Relaxed surfaces of Hf3Nb6C8 (P-31m)

Miller indices refer to the conventional cell with roughly a = 5.5 Å, c = 7.8 Å. A slab's termination, or an adsorbate's site, needn't be the most stable one. Unless it was free, the lattice is the bulk crystal's, which may come from another functional.

A (11-22) slab (32 C, 12 Hf and 24 Nb atoms), relaxed in RPBE:
68
Lattice="9.6569 0 0 0 9.6858 0 0 0 22.0588" pbc="T T F"
C 4.828 1.718 7.495
C 1.635 4.829 7.532
C 8.022 4.829 7.532
C 1.624 1.666 7.56
C 8.033 1.666 7.56
C 4.828 7.934 7.586
C 1.604 7.985 7.592
C 8.053 7.985 7.592
Nb 3.095 3.136 7.732
Nb 6.562 3.136 7.732
Hf 0 9.63 7.713
Hf 3.22 9.663 7.653
Hf 6.437 9.663 7.653
Nb 0 3.307 7.772
Nb 0 6.388 7.803
Nb 3.059 6.508 7.782
Nb 6.598 6.508 7.782
C 3.207 3.253 9.829
C 6.45 3.253 9.829
Nb 4.828 7.992 9.817
Hf 1.605 1.591 9.935
Hf 4.828 1.56 9.911
Hf 8.052 1.591 9.935
C 0 3.257 9.866
Nb 1.652 4.847 9.903
Nb 8.005 4.847 9.903
C 3.216 6.443 9.876
C 6.441 6.443 9.876
C 0 9.627 9.919
C 3.217 9.619 9.884
C 6.44 9.619 9.884
Nb 4.828 4.892 9.989
Nb 1.677 8.076 9.974
Nb 7.979 8.076 9.974
Hf 3.224 3.223 12.124
Hf 6.433 3.223 12.124
Hf 0 3.254 12.148
C 4.828 4.873 12.14
Nb 3.151 6.424 12.084
Nb 6.506 6.424 12.084
Nb 0 9.608 12.07
C 1.621 1.561 12.229
C 4.828 1.557 12.193
C 8.036 1.561 12.229
C 1.611 4.88 12.175
C 8.046 4.88 12.175
Nb 0 6.508 12.242
C 1.612 8.057 12.183
C 8.044 8.057 12.183
Nb 3.176 9.653 12.156
Nb 6.481 9.653 12.156
Nb 4.828 1.507 14.287
Nb 1.734 1.678 14.327
Nb 7.923 1.678 14.327
Hf 4.828 4.869 14.346
Nb 1.769 7.992 14.277
Nb 7.887 7.992 14.277
Nb 4.828 8.112 14.256
Hf 1.608 4.837 14.406
Hf 8.049 4.837 14.406
C 3.204 3.148 14.499
C 6.453 3.148 14.499
C 3.224 6.515 14.466
C 6.433 6.515 14.466
C 0 6.566 14.472
C 3.194 9.671 14.527
C 6.463 9.671 14.527
C 0 3.096 14.564

A (11-22) slab with H added as an adsorbate (32 C, 1 H, 12 Hf and 24 Nb atoms), relaxed in RPBE with the first 34 atoms held:
69
Lattice="9.6569 0 0 0 9.6858 0 0 0 22.0588" pbc="T T F"
C 4.828 1.718 6.245
C 1.624 1.666 6.31
C 8.033 1.666 6.31
C 1.635 4.829 6.282
C 8.022 4.829 6.282
C 4.828 7.934 6.336
C 1.604 7.985 6.342
C 8.053 7.985 6.342
Hf 3.22 9.663 6.403
Hf 6.437 9.663 6.403
Nb 3.095 3.136 6.482
Nb 6.562 3.136 6.482
Nb 0 3.307 6.522
Nb 3.059 6.508 6.532
Nb 6.598 6.508 6.532
Hf 0 9.63 6.463
Nb 0 6.388 6.553
C 0 3.257 8.616
C 3.207 3.253 8.579
C 6.45 3.253 8.579
C 3.216 6.443 8.626
C 6.441 6.443 8.626
Nb 4.828 7.992 8.567
C 3.217 9.619 8.634
C 6.44 9.619 8.634
Hf 1.605 1.591 8.685
Hf 4.828 1.56 8.661
Hf 8.052 1.591 8.685
Nb 1.652 4.847 8.653
Nb 8.005 4.847 8.653
Nb 4.828 4.892 8.739
Nb 1.677 8.076 8.724
Nb 7.979 8.076 8.724
C 0 9.627 8.669
Nb 3.149 6.425 10.837
Nb 6.508 6.425 10.837
Nb 0 9.612 10.827
C 4.828 1.558 10.944
Hf 3.222 3.221 10.877
Hf 6.435 3.221 10.877
Hf 0 3.254 10.892
C 1.61 4.878 10.928
C 4.828 4.873 10.892
C 8.047 4.878 10.928
C 1.613 8.055 10.933
C 8.044 8.055 10.933
Nb 3.179 9.651 10.901
Nb 6.478 9.651 10.901
C 1.621 1.562 10.977
C 8.036 1.562 10.977
Nb 0 6.504 10.987
Nb 4.828 1.507 13.034
Nb 1.76 7.999 13.024
Nb 7.897 7.999 13.024
Nb 4.828 8.11 13.002
Nb 1.726 1.667 13.07
Nb 7.931 1.667 13.07
Hf 4.828 4.869 13.101
H 0.001 9.646 13.089
C 3.204 3.145 13.249
C 6.453 3.145 13.249
Hf 1.61 4.834 13.154
Hf 8.047 4.834 13.154
C 3.224 6.512 13.217
C 6.433 6.512 13.217
C 0 6.551 13.215
C 0 3.104 13.312
C 3.2 9.666 13.274
C 6.457 9.667 13.274

A (11-22) slab with N added as an adsorbate (32 C, 12 Hf, 1 N and 24 Nb atoms), relaxed in RPBE with the first 34 atoms held:
69
Lattice="9.6569 0 0 0 9.6858 0 0 0 22.0588" pbc="T T F"
C 4.828 1.718 6.245
C 1.624 1.666 6.31
C 8.033 1.666 6.31
C 1.635 4.829 6.282
C 8.022 4.829 6.282
C 4.828 7.934 6.336
C 1.604 7.985 6.342
C 8.053 7.985 6.342
Hf 3.22 9.663 6.403
Hf 6.437 9.663 6.403
Nb 3.095 3.136 6.482
Nb 6.562 3.136 6.482
Nb 0 3.307 6.522
Nb 3.059 6.508 6.532
Nb 6.598 6.508 6.532
Hf 0 9.63 6.463
Nb 0 6.388 6.553
C 0 3.257 8.616
C 3.207 3.253 8.579
C 6.45 3.253 8.579
C 3.216 6.443 8.626
C 6.441 6.443 8.626
Nb 4.828 7.992 8.567
C 3.217 9.619 8.634
C 6.44 9.619 8.634
Hf 1.605 1.591 8.685
Hf 4.828 1.56 8.661
Hf 8.052 1.591 8.685
Nb 1.652 4.847 8.653
Nb 8.005 4.847 8.653
Nb 4.828 4.892 8.739
Nb 1.677 8.076 8.724
Nb 7.979 8.076 8.724
C 0 9.627 8.669
Hf 3.225 3.226 10.889
Hf 6.432 3.227 10.889
Hf 0 3.275 10.886
C 1.613 4.874 10.941
C 4.828 4.878 10.908
C 8.044 4.874 10.941
Nb 3.152 6.428 10.852
Nb 6.505 6.428 10.852
C 1.611 8.052 10.931
C 8.046 8.052 10.931
Nb 0 9.592 10.871
Nb 3.206 9.637 10.901
Nb 6.451 9.637 10.902
C 1.615 1.553 10.982
C 4.829 1.561 10.955
C 8.042 1.553 10.982
Nb 0 6.483 10.97
Nb 4.829 1.538 13.042
Nb 1.682 8.071 13.008
Nb 4.828 8.102 12.994
Nb 7.975 8.071 13.008
Nb 1.639 1.579 13.053
Nb 8.018 1.578 13.053
Hf 4.828 4.871 13.125
C 3.203 3.139 13.25
C 6.454 3.139 13.249
Hf 1.622 4.822 13.163
Hf 8.035 4.822 13.162
C 0 6.504 13.156
C 3.212 6.52 13.227
C 6.445 6.52 13.227
N 0 9.67 13.154
C 3.23 9.666 13.234
C 6.426 9.666 13.235
C 0 3.143 13.264
